Relaxed structures from a DFT study of Se on O's site at the prismatic stacking fault on (11-20) in ZnO (P63mc)

They can include metastable forms and reference structures, such as a clean host or a free molecule. Learned potentials proposed many of the starting structures, and made any amorphous part.

A guest at one site (O119SeZn120), relaxed in r2SCAN:
240
Lattice="10.4233 0 0 0 11.2085 0 -2.6058 0 24.4823" pbc="T T T"
Zn 5.215 0.949 0.689
O 8.446 0.91 0.74
O 0.622 4.674 0.726
O 5.829 4.666 0.712
Zn 7.801 4.67 0.712
Zn -0.018 6.536 0.72
Zn 5.217 6.537 0.708
O 8.433 6.536 0.71
O 0.648 10.264 0.706
Zn 2.631 10.274 0.688
O 5.812 10.274 0.684
Zn 7.788 10.265 0.705
Zn -0.013 0.903 0.756
O 3.234 0.942 0.819
Zn 2.597 4.709 0.783
O 3.243 6.547 0.758
O 0.624 1.869 2.349
O 5.829 1.866 2.331
Zn 7.801 1.867 2.334
Zn -0.014 3.731 2.334
Zn 5.207 3.734 2.33
O 8.435 3.732 2.324
O 0.62 7.476 2.327
Zn 2.598 7.499 2.347
O 5.837 7.48 2.323
Zn 7.812 7.478 2.324
Zn -0.004 9.344 2.326
Zn 5.204 9.346 2.314
O 8.442 9.343 2.322
O 3.229 9.356 2.333
Zn 2.6 1.874 2.424
O 3.229 3.736 2.366
Zn 5.212 0.931 3.948
O 8.436 0.935 3.949
O 0.62 4.674 3.944
O 5.833 4.676 3.943
Zn 7.809 4.675 3.938
Zn -0.009 6.54 3.941
Zn 5.206 6.543 3.936
O 8.439 6.54 3.938
O 0.621 10.277 3.942
Zn 2.6 10.278 3.95
O 5.837 10.273 3.935
Zn 7.812 10.276 3.938
Zn -0.014 0.931 3.96
O 3.238 0.927 4.005
Zn 2.596 4.688 3.968
O 3.228 6.549 3.953
O 0.621 1.873 5.566
Zn 2.597 1.883 5.595
O 5.836 1.872 5.562
Zn 7.81 1.878 5.56
Zn -0.009 3.738 5.559
O 3.229 3.745 5.574
Zn 5.206 3.737 5.557
O 8.438 3.743 5.555
O 0.622 7.473 5.555
Zn 2.599 7.483 5.567
O 5.834 7.473 5.555
Zn 7.81 7.479 5.552
Zn -0.007 9.338 5.556
O 3.23 9.344 5.565
Zn 5.206 9.339 5.551
O 8.441 9.344 5.554
Zn -0.01 0.924 7.17
O 3.233 0.942 7.193
Zn 5.206 0.926 7.169
O 8.441 0.943 7.171
O 0.624 4.669 7.17
Zn 2.597 4.69 7.179
O 5.836 4.668 7.171
Zn 7.809 4.686 7.164
Zn -0.009 6.531 7.163
Zn 5.205 6.531 7.164
O 8.441 6.549 7.166
O 3.231 6.55 7.177
O 0.625 10.272 7.167
Zn 2.6 10.29 7.171
O 5.836 10.271 7.166
Zn 7.809 10.289 7.162
O 0.635 1.867 8.775
Zn 2.609 1.886 8.808
O 5.847 1.866 8.779
Zn 7.82 1.884 8.791
Zn 0.002 3.731 8.791
O 3.242 3.75 8.786
Zn 5.216 3.731 8.794
O 8.451 3.749 8.776
O 0.636 7.469 8.772
Zn 2.61 7.489 8.797
O 5.847 7.469 8.776
Zn 7.82 7.487 8.789
Zn 0.003 9.332 8.788
Zn 5.216 9.334 8.791
O 3.242 9.352 8.782
O 8.452 9.351 8.774
Zn 0.021 0.965 10.363
O 3.268 0.994 10.388
Zn 5.236 0.968 10.374
O 8.476 0.993 10.376
O 0.66 4.62 10.375
Zn 2.629 4.647 10.38
O 5.87 4.618 10.383
Zn 7.839 4.644 10.372
Zn 0.022 6.58 10.37
O 3.266 6.606 10.386
Zn 5.234 6.579 10.375
O 8.476 6.604 10.379
O 0.66 10.214 10.377
Zn 2.63 10.244 10.38
O 5.871 10.216 10.382
Zn 7.84 10.241 10.373
O 0.663 0.997 12.222
O 5.871 0.995 12.241
Zn 7.838 0.969 12.241
Zn 0.021 4.648 12.239
O 3.265 4.62 12.246
O 8.476 4.618 12.239
O 0.66 6.606 12.235
O 5.871 6.605 12.243
Zn 7.839 6.578 12.246
Zn 0.025 10.246 12.244
O 3.265 10.218 12.248
O 8.479 10.218 12.24
Zn 2.631 0.971 12.252
Zn 5.234 4.645 12.25
Zn 2.629 6.58 12.253
Zn 5.234 10.244 12.25
Zn 0 1.892 13.795
O 3.243 1.868 13.845
Zn 5.215 1.885 13.826
O 8.45 1.868 13.835
Zn 2.611 3.732 13.834
Zn 7.818 3.733 13.827
O 0.636 3.753 13.832
O 5.845 3.751 13.848
Zn 0.003 7.491 13.822
Zn 5.215 7.487 13.835
O 8.452 7.468 13.845
Zn 2.611 9.334 13.839
Zn 7.821 9.333 13.829
O 0.637 9.352 13.84
O 5.848 9.352 13.848
O 3.242 7.469 13.852
O 0.634 0.935 15.394
O 5.832 0.943 15.448
Zn 7.803 0.923 15.439
Zn -0.01 4.699 15.434
O 0.625 6.557 15.444
Zn 2.606 0.923 15.456
O 3.23 4.671 15.457
Zn 5.203 4.685 15.462
O 8.439 4.668 15.451
Zn 2.6 6.535 15.466
O 5.835 6.548 15.458
Zn 7.809 6.532 15.457
Zn -0.007 10.289 15.452
O 3.233 10.268 15.465
Zn 5.207 10.287 15.462
O 8.441 10.271 15.453
Zn -0.006 1.879 16.974
O 8.442 1.867 17.046
O 0.624 3.74 17.031
Zn -0.008 7.503 17.05
O 3.224 1.865 17.067
Zn 5.196 1.871 17.063
Zn 2.602 3.732 17.069
O 5.83 3.736 17.072
Zn 7.804 3.729 17.062
O 3.232 7.479 17.074
Zn 5.207 7.482 17.072
O 8.438 7.474 17.068
Zn 2.599 9.344 17.084
O 5.837 9.347 17.073
Zn 7.814 9.342 17.069
O 0.624 9.36 17.063
O 0.628 0.944 18.579
Zn 7.805 0.903 18.64
Zn -0.009 4.711 18.616
O 0.638 6.549 18.639
Zn 2.609 0.948 18.709
O 5.84 0.912 18.656
O -1.983 4.673 18.67
O 3.224 4.666 18.686
Zn 5.195 4.672 18.685
Zn 2.612 6.537 18.69
O 5.827 6.538 18.686
Zn 7.8 6.536 18.676
O -1.958 10.263 18.689
Zn 0.026 10.276 18.709
O 3.207 10.274 18.714
Zn 5.183 10.267 18.691
Zn -0.126 2.02 20.027
O 0.626 3.816 20.242
O -2.077 1.892 20.257
O 3.363 1.89 20.265
Zn 5.338 1.881 20.286
Zn 2.609 3.709 20.304
O 5.839 3.778 20.316
Zn 7.804 3.787 20.31
O -1.981 7.435 20.308
Zn -0.003 7.374 20.288
O 3.225 7.449 20.321
Zn 5.198 7.453 20.315
O 0.628 9.233 20.274
Zn 2.609 9.33 20.344
O 5.843 9.313 20.279
Zn 7.808 9.299 20.268
Se 0.657 0.932 21.94
Zn 3.012 0.927 21.94
O 5.881 0.929 21.94
Zn 7.9 0.926 21.939
Zn 0.021 4.62 21.94
O 3.206 4.64 21.94
O -1.961 4.662 21.939
Zn 5.181 4.671 21.94
O 0.619 6.505 21.94
Zn 2.597 6.517 21.94
O 5.834 6.536 21.939
Zn 7.812 6.528 21.939
Zn -0.121 9.937 21.94
O -2.074 10.196 21.939
O 3.363 10.202 21.94
Zn 5.339 10.229 21.939
Zn 2.609 9.33 23.537
O -2.077 1.892 23.621
O 3.362 1.89 23.616
Zn 5.338 1.88 23.593
Zn 2.608 3.709 23.576
O 0.626 3.815 23.638
O 5.839 3.777 23.563
Zn 7.804 3.787 23.569
O -1.981 7.435 23.57
Zn -0.003 7.373 23.592
O 3.225 7.449 23.559
Zn 5.198 7.452 23.564
O 0.628 9.233 23.606
O 5.842 9.312 23.599
Zn 7.808 9.299 23.61
Zn -0.126 2.019 23.853

A guest at one site (O119SeZn120), relaxed in r2SCAN:
240
Lattice="10.4233 0 0 0 11.2085 0 -2.6058 0 24.4823" pbc="T T T"
O 3.235 0.827 0.743
Zn -0.008 0.894 0.747
Zn 5.216 0.925 0.674
O 8.45 0.907 0.737
Zn 7.945 4.683 0.731
Zn 5.216 6.512 0.713
Zn -0.012 6.59 0.706
O 8.447 6.58 0.7
O 0.627 10.238 0.707
Zn 2.604 10.176 0.729
O 5.832 10.252 0.696
Zn 7.805 10.255 0.701
O 0.53 4.695 0.758
O 5.97 4.693 0.753
O 3.233 6.618 0.775
Zn 2.481 4.822 0.99
O 0.65 1.858 2.326
Zn 2.633 1.869 2.308
O 5.814 1.868 2.304
Zn 7.789 1.86 2.325
Zn 5.216 3.751 2.309
O 0.624 7.476 2.345
O 5.831 7.469 2.332
Zn 7.802 7.474 2.331
Zn -0.017 9.339 2.34
Zn 5.219 9.34 2.328
O 8.434 9.34 2.33
Zn -0.011 3.706 2.376
O 3.235 3.746 2.438
O 8.447 3.713 2.36
Zn 2.598 7.513 2.402
O 3.245 9.35 2.378
Zn -0.002 0.938 3.945
Zn 5.205 0.94 3.934
O 8.444 0.939 3.942
Zn 5.209 6.536 3.949
O 8.437 6.537 3.944
O 0.621 10.279 3.947
O 5.838 10.283 3.943
Zn 7.814 10.282 3.944
O 3.231 0.952 3.953
O 0.626 4.671 3.968
Zn 2.601 4.678 4.043
O 5.83 4.669 3.951
Zn 7.802 4.671 3.953
Zn -0.012 6.534 3.953
O 3.23 6.54 3.985
Zn 2.599 10.303 3.967
O 0.623 1.87 5.562
Zn 2.601 1.875 5.57
O 5.838 1.866 5.555
Zn 7.814 1.873 5.557
Zn -0.012 3.733 5.58
O 3.24 3.732 5.625
Zn 5.214 3.732 5.568
O 8.438 3.741 5.569
O 0.622 7.475 5.564
Zn 2.598 7.493 5.588
O 5.835 7.477 5.563
Zn 7.811 7.481 5.558
Zn -0.007 9.341 5.561
Zn 5.208 9.344 5.556
O 8.441 9.346 5.559
O 3.23 9.354 5.573
Zn -0.006 0.926 7.171
O 3.233 0.944 7.183
Zn 5.207 0.927 7.166
O 8.443 0.944 7.173
O 0.624 4.672 7.184
Zn 2.597 4.694 7.21
O 5.839 4.671 7.18
Zn 7.811 4.689 7.175
Zn -0.008 6.534 7.174
Zn 5.207 6.533 7.172
O 3.232 6.554 7.192
O 8.442 6.552 7.173
O 0.625 10.273 7.174
Zn 2.6 10.293 7.182
O 5.838 10.273 7.173
Zn 7.811 10.29 7.167
O 0.637 1.865 8.782
Zn 2.612 1.883 8.804
O 5.848 1.864 8.781
Zn 7.822 1.882 8.796
Zn 0.002 3.728 8.802
O 3.246 3.746 8.806
Zn 5.219 3.73 8.801
O 8.453 3.747 8.784
O 0.636 7.474 8.782
Zn 2.61 7.494 8.812
O 5.848 7.472 8.784
Zn 7.821 7.49 8.796
Zn 0.003 9.337 8.797
Zn 5.218 9.337 8.797
O 3.244 9.356 8.791
O 8.453 9.355 8.781
Zn 0.024 0.972 10.379
O 3.267 0.999 10.394
Zn 5.236 0.973 10.38
O 8.479 0.999 10.386
O 0.662 4.621 10.382
Zn 2.63 4.644 10.395
O 5.872 4.619 10.389
Zn 7.84 4.644 10.378
Zn 0.023 6.58 10.377
O 3.268 6.606 10.396
Zn 5.236 6.579 10.382
O 8.478 6.604 10.385
O 0.661 10.221 10.385
Zn 2.63 10.249 10.387
O 5.872 10.221 10.388
Zn 7.841 10.247 10.379
O 0.662 0.998 12.244
O 5.873 1 12.248
Zn 0.022 4.643 12.244
O 8.477 4.618 12.244
O 0.661 6.605 12.242
O 5.873 6.605 12.249
O 8.478 10.221 12.246
Zn 2.631 0.973 12.26
Zn 7.841 0.972 12.253
O 3.269 4.621 12.256
Zn 5.237 4.645 12.255
Zn 2.63 6.581 12.261
Zn 7.841 6.579 12.252
Zn 0.024 10.248 12.251
O 3.267 10.222 12.253
Zn 5.236 10.248 12.256
Zn 0.006 1.882 13.833
Zn 5.217 1.882 13.839
O 0.639 3.745 13.831
Zn 2.612 3.73 13.84
Zn 7.82 3.728 13.828
Zn 0.003 7.494 13.826
Zn 5.217 7.49 13.838
O 8.453 7.472 13.849
Zn 2.612 9.338 13.842
Zn 7.821 9.337 13.835
O 0.638 9.356 13.846
O 3.243 1.865 13.858
O 8.454 1.864 13.851
O 5.848 3.748 13.85
O 3.243 7.473 13.856
O 5.848 9.356 13.854
Zn -0.009 4.694 15.427
O 8.441 4.672 15.448
O 0.626 6.553 15.444
O 0.627 0.944 15.453
Zn 2.601 0.927 15.472
O 5.838 0.944 15.462
Zn 7.811 0.926 15.462
O 3.233 4.671 15.459
Zn 5.205 4.689 15.459
Zn 2.601 6.533 15.467
Zn 7.809 6.534 15.459
O 5.836 6.552 15.462
Zn -0.006 10.293 15.455
O 3.232 10.273 15.466
Zn 5.205 10.29 15.468
O 8.442 10.272 15.459
O 0.634 3.732 17.012
Zn -0.008 7.493 17.049
Zn -0.005 1.875 17.067
O 3.233 1.866 17.083
Zn 5.209 1.873 17.078
O 8.441 1.87 17.072
Zn 2.608 3.732 17.071
O 5.832 3.741 17.066
Zn 7.806 3.733 17.054
O 3.229 7.478 17.075
Zn 5.205 7.481 17.078
O 8.439 7.475 17.069
Zn 2.602 9.344 17.082
O 5.835 9.346 17.077
Zn 7.811 9.341 17.073
O 0.624 9.354 17.063
Zn -0.005 4.678 18.594
Zn 2.599 0.94 18.704
O 5.838 0.939 18.693
Zn 7.815 0.938 18.689
O 0.625 0.952 18.683
O -1.98 4.671 18.666
O 3.225 4.669 18.687
Zn 5.197 4.671 18.683
O 0.624 6.54 18.651
Zn 2.603 6.536 18.689
O 5.831 6.537 18.692
Zn 7.806 6.534 18.681
O -1.985 10.279 18.688
Zn -0.007 10.303 18.67
O 3.233 10.283 18.695
Zn 5.208 10.282 18.692
O 0.63 3.746 20.198
Zn -0.008 7.513 20.234
O -1.956 1.858 20.309
Zn 0.027 1.869 20.329
O 3.208 1.869 20.333
Zn 5.184 1.86 20.311
O 5.842 3.713 20.276
Zn 7.806 3.706 20.259
Zn 2.61 3.751 20.329
O -1.982 7.476 20.289
O 3.225 7.469 20.306
Zn 5.197 7.474 20.304
O 0.639 9.35 20.258
Zn 2.613 9.34 20.309
O 5.829 9.34 20.306
Zn 7.801 9.339 20.295
Zn -0.124 4.822 21.646
O 0.629 0.827 21.893
O 5.844 0.907 21.899
Zn 7.809 0.894 21.888
O -2.075 4.695 21.877
O 3.364 4.693 21.884
Zn 5.339 4.683 21.905
Zn 2.61 6.512 21.924
O 0.628 6.618 21.861
O 5.841 6.58 21.935
Zn 7.806 6.59 21.929
O -1.979 10.238 21.928
Zn -0.002 10.176 21.907
O 3.226 10.252 21.941
Zn 5.2 10.255 21.935
Zn 2.61 0.925 21.963
Zn -0.12 1.531 23.559
O -2.072 1.79 23.559
O 3.364 1.797 23.56
Zn 5.34 1.823 23.559
Se 0.659 3.734 23.559
Zn 3.013 3.73 23.56
O 5.882 3.732 23.559
Zn 7.902 3.729 23.559
Zn 0.023 7.422 23.559
O 3.207 7.443 23.56
O -1.96 7.465 23.559
Zn 5.183 7.474 23.559
O 0.62 9.308 23.559
Zn 2.599 9.32 23.56
O 5.835 9.338 23.559
Zn 7.813 9.331 23.559
